Relaxed structures: Ag2CdSiS4

Biaxial strain was applied to Ag2CdSiS4 in the (010) plane. Positive strain is tensile. The atoms and the rest of the lattice relaxed, so that the only stress is the imposed one.

Ag2CdSiS4 (Pmn21), -2.4% biaxial strain in the (010) plane, relaxed in r2SCAN:
{"group": "Pmn2_1", "cell": {"a": 7.465, "b": 7.252, "c": 6.448}, "sites": [["Ag", "4b", 0.2268, 0.8321, 0.0068], ["Cd", "2a", 0, 0.6312, 0.5247], ["S", "2a", 0, 0.3167, 0.6857], ["S", "2a", 0, 0.5916, 0.1321], ["S", "4b", 0.23, 0.1683, 0.1176], ["Si", "2a", 0, 0.3179, 0.0148]]}

Ag2CdSiS4 (Pmn21), -2.4% biaxial strain in the (010) plane, relaxed in PBEsol:
{"group": "Pmn2_1", "cell": {"a": 7.435, "b": 7.111, "c": 6.381}, "sites": [["Ag", "4b", 0.23, 0.8276, 0.0045], ["Cd", "2a", 0, 0.6356, 0.5262], ["S", "2a", 0, 0.3155, 0.6823], ["S", "2a", 0, 0.5982, 0.133], ["S", "4b", 0.2306, 0.1635, 0.1199], ["Si", "2a", 0, 0.3178, 0.0158]]}

Ag2CdSiS4 (Pmn21), -2.4% biaxial strain in the (010) plane, relaxed in r2SCAN+D3(BJ)+SOC:
{"group": "Pmn2_1", "cell": {"a": 7.401, "b": 7.215, "c": 6.416}, "sites": [["Ag", "4b", 0.2232, 0.8302, 0.0055], ["Cd", "2a", 0, 0.6304, 0.5268], ["S", "2a", 0, 0.3148, 0.6847], ["S", "2a", 0, 0.5891, 0.1341], ["S", "4b", 0.2313, 0.1655, 0.1174], ["Si", "2a", 0, 0.3155, 0.0146]]}

Ag2CdSiS4 (Pmn21), -1.2% biaxial strain in the (010) plane, relaxed in r2SCAN:
{"group": "Pmn2_1", "cell": {"a": 7.557, "b": 7.149, "c": 6.527}, "sites": [["Ag", "4b", 0.2339, 0.8297, 0.0035], ["Cd", "2a", 0, 0.6342, 0.5217], ["S", "2a", 0, 0.318, 0.6905], ["S", "2a", 0, 0.5986, 0.1323], ["S", "4b", 0.228, 0.1702, 0.1192], ["Si", "2a", 0, 0.3208, 0.0161]]}

Ag2CdSiS4 (Pmn21), -1.2% biaxial strain in the (010) plane, relaxed in PBEsol:
{"group": "Pmn2_1", "cell": {"a": 7.527, "b": 7.008, "c": 6.459}, "sites": [["Ag", "4b", 0.237, 0.8263, 0.0021], ["Cd", "2a", 0, 0.6378, 0.5221], ["S", "2a", 0, 0.3162, 0.6869], ["S", "2a", 0, 0.6061, 0.1323], ["S", "4b", 0.2289, 0.1663, 0.1218], ["Si", "2a", 0, 0.3211, 0.017]]}

Ag2CdSiS4 (Pmn21), -1.2% biaxial strain in the (010) plane, relaxed in r2SCAN+D3(BJ)+SOC:
{"group": "Pmn2_1", "cell": {"a": 7.492, "b": 7.109, "c": 6.495}, "sites": [["Ag", "4b", 0.2314, 0.8281, 0.0024], ["Cd", "2a", 0, 0.6337, 0.5232], ["S", "2a", 0, 0.3165, 0.6898], ["S", "2a", 0, 0.5968, 0.134], ["S", "4b", 0.2292, 0.1676, 0.1191], ["Si", "2a", 0, 0.3188, 0.0161]]}

Ag2CdSiS4 (Pmn21), +1.2% biaxial strain in the (010) plane, relaxed in r2SCAN:
{"group": "Pmn2_1", "cell": {"a": 7.74, "b": 6.942, "c": 6.686}, "sites": [["Ag", "4b", 0.2445, 0.8243, 0.9978], ["Cd", "2a", 0, 0.6386, 0.5168], ["S", "2a", 0, 0.3183, 0.699], ["S", "2a", 0, 0.6121, 0.1329], ["S", "4b", 0.2248, 0.1741, 0.1218], ["Si", "2a", 0, 0.3258, 0.0181]]}

Ag2CdSiS4 (Pmn21), +1.2% biaxial strain in the (010) plane, relaxed in PBEsol:
{"group": "Pmn2_1", "cell": {"a": 7.71, "b": 6.806, "c": 6.616}, "sites": [["Ag", "4b", 0.2461, 0.8227, 0.9977], ["Cd", "2a", 0, 0.6399, 0.516], ["S", "2a", 0, 0.3143, 0.6948], ["S", "2a", 0, 0.62, 0.1317], ["S", "4b", 0.2262, 0.1718, 0.1249], ["Si", "2a", 0, 0.326, 0.0184]]}

Ag2CdSiS4 (Pmn21), +1.2% biaxial strain in the (010) plane, relaxed in r2SCAN+D3(BJ)+SOC:
{"group": "Pmn2_1", "cell": {"a": 7.674, "b": 6.894, "c": 6.653}, "sites": [["Ag", "4b", 0.2439, 0.8232, 0.9966], ["Cd", "2a", 0, 0.6386, 0.5172], ["S", "2a", 0, 0.3174, 0.6988], ["S", "2a", 0, 0.6119, 0.134], ["S", "4b", 0.2258, 0.1721, 0.1222], ["Si", "2a", 0, 0.3247, 0.0184]]}

Ag2CdSiS4 (Pmn21), +2.4% biaxial strain in the (010) plane, relaxed in r2SCAN:
{"group": "Pmn2_1", "cell": {"a": 7.832, "b": 6.842, "c": 6.765}, "sites": [["Ag", "4b", 0.2483, 0.8217, 0.9953], ["Cd", "2a", 0, 0.6397, 0.5148], ["S", "2a", 0, 0.3175, 0.7027], ["S", "2a", 0, 0.6185, 0.1332], ["S", "4b", 0.2235, 0.1763, 0.123], ["Si", "2a", 0, 0.3279, 0.0189]]}

Ag2CdSiS4 (Pmn21), +2.4% biaxial strain in the (010) plane, relaxed in PBEsol:
{"group": "Pmn2_1", "cell": {"a": 7.801, "b": 6.709, "c": 6.695}, "sites": [["Ag", "4b", 0.2495, 0.8207, 0.9956], ["Cd", "2a", 0, 0.6402, 0.5135], ["S", "2a", 0, 0.3126, 0.6983], ["S", "2a", 0, 0.6264, 0.1316], ["S", "4b", 0.2251, 0.1744, 0.1262], ["Si", "2a", 0, 0.328, 0.019]]}

Ag2CdSiS4 (Pmn21), +2.4% biaxial strain in the (010) plane, relaxed in r2SCAN+D3(BJ)+SOC:
{"group": "Pmn2_1", "cell": {"a": 7.765, "b": 6.789, "c": 6.732}, "sites": [["Ag", "4b", 0.2484, 0.8206, 0.994], ["Cd", "2a", 0, 0.6399, 0.5148], ["S", "2a", 0, 0.3166, 0.7027], ["S", "2a", 0, 0.6191, 0.1341], ["S", "4b", 0.2244, 0.1745, 0.1235], ["Si", "2a", 0, 0.3272, 0.0193]]}

Ag2CdSiS4 (Pmn21), +2.4% biaxial strain in the (010) plane, other dimensions held, relaxed in r2SCAN:
{"group": "Pmn2_1", "cell": {"a": 7.832, "b": 7.045, "c": 6.765}, "sites": [["Ag", "4b", 0.2451, 0.8261, 0.9992], ["Cd", "2a", 0, 0.6374, 0.516], ["S", "2a", 0, 0.3202, 0.7001], ["S", "2a", 0, 0.6112, 0.1317], ["S", "4b", 0.2236, 0.177, 0.1211], ["Si", "2a", 0, 0.3272, 0.0177]]}

Ag2CdSiS4 (Pmn21), +2.4% biaxial strain in the (010) plane, other dimensions held, relaxed in PBEsol:
{"group": "Pmn2_1", "cell": {"a": 7.801, "b": 6.906, "c": 6.695}, "sites": [["Ag", "4b", 0.2466, 0.8243, 0.9992], ["Cd", "2a", 0, 0.639, 0.5152], ["S", "2a", 0, 0.316, 0.6956], ["S", "2a", 0, 0.6189, 0.1302], ["S", "4b", 0.2251, 0.1741, 0.1245], ["Si", "2a", 0, 0.327, 0.0179]]}

Ag2CdSiS4 (Pmn21), +2.4% biaxial strain in the (010) plane, other dimensions held, relaxed in r2SCAN+D3(BJ)+SOC:
{"group": "Pmn2_1", "cell": {"a": 7.765, "b": 7.001, "c": 6.732}, "sites": [["Ag", "4b", 0.2446, 0.8256, 0.9983], ["Cd", "2a", 0, 0.6375, 0.5162], ["S", "2a", 0, 0.3194, 0.6998], ["S", "2a", 0, 0.6112, 0.1324], ["S", "4b", 0.2246, 0.1753, 0.1216], ["Si", "2a", 0, 0.3264, 0.0179]]}
